Relaxed crystal structures

Cu3ZnW4O16 (P1), relaxed in r2SCAN+U:
{"group": "P1", "cell": {"a": 4.7, "b": 4.884, "c": 11.662, "alpha": 88.5, "beta": 84.22, "gamma": 87.77}, "sites": [["Cu", "1a", 0, 0, 0], ["Cu", "1a", 0.0012, 0.4896, 0.84], ["Cu", "1a", 0.9882, 0.9948, 0.502], ["Zn", "1a", 0.9839, 0.4809, 0.3288], ["W", "1a", 0.4724, 0.4957, 0.5825], ["W", "1a", 0.4941, 0.5072, 0.0833], ["W", "1a", 0.5116, 0.9893, 0.7577], ["W", "1a", 0.5099, -0.0034, 0.2603], ["O", "1a", 0.2332, 0.1484, 0.8614], ["O", "1a", 0.2328, 0.1461, 0.3631], ["O", "1a", 0.2361, 0.6627, 0.4905], ["O", "1a", 0.2553, 0.6747, 0.9939], ["O", "1a", 0.2741, 0.1879, 0.6252], ["O", "1a", 0.2774, 0.6733, 0.7288], ["O", "1a", 0.2881, 0.6852, 0.2281], ["O", "1a", 0.2928, 0.2, 0.1264], ["O", "1a", 0.7086, 0.2973, 0.718], ["O", "1a", 0.7043, 0.8122, 0.6119], ["O", "1a", 0.7213, 0.3093, 0.2219], ["O", "1a", 0.7236, 0.8201, 0.1134], ["O", "1a", 0.7447, 0.828, 0.3507], ["O", "1a", 0.7482, 0.8168, 0.8474], ["O", "1a", 0.7532, 0.3355, 0.4835], ["O", "1a", 0.7693, 0.3431, 0.9816]]}
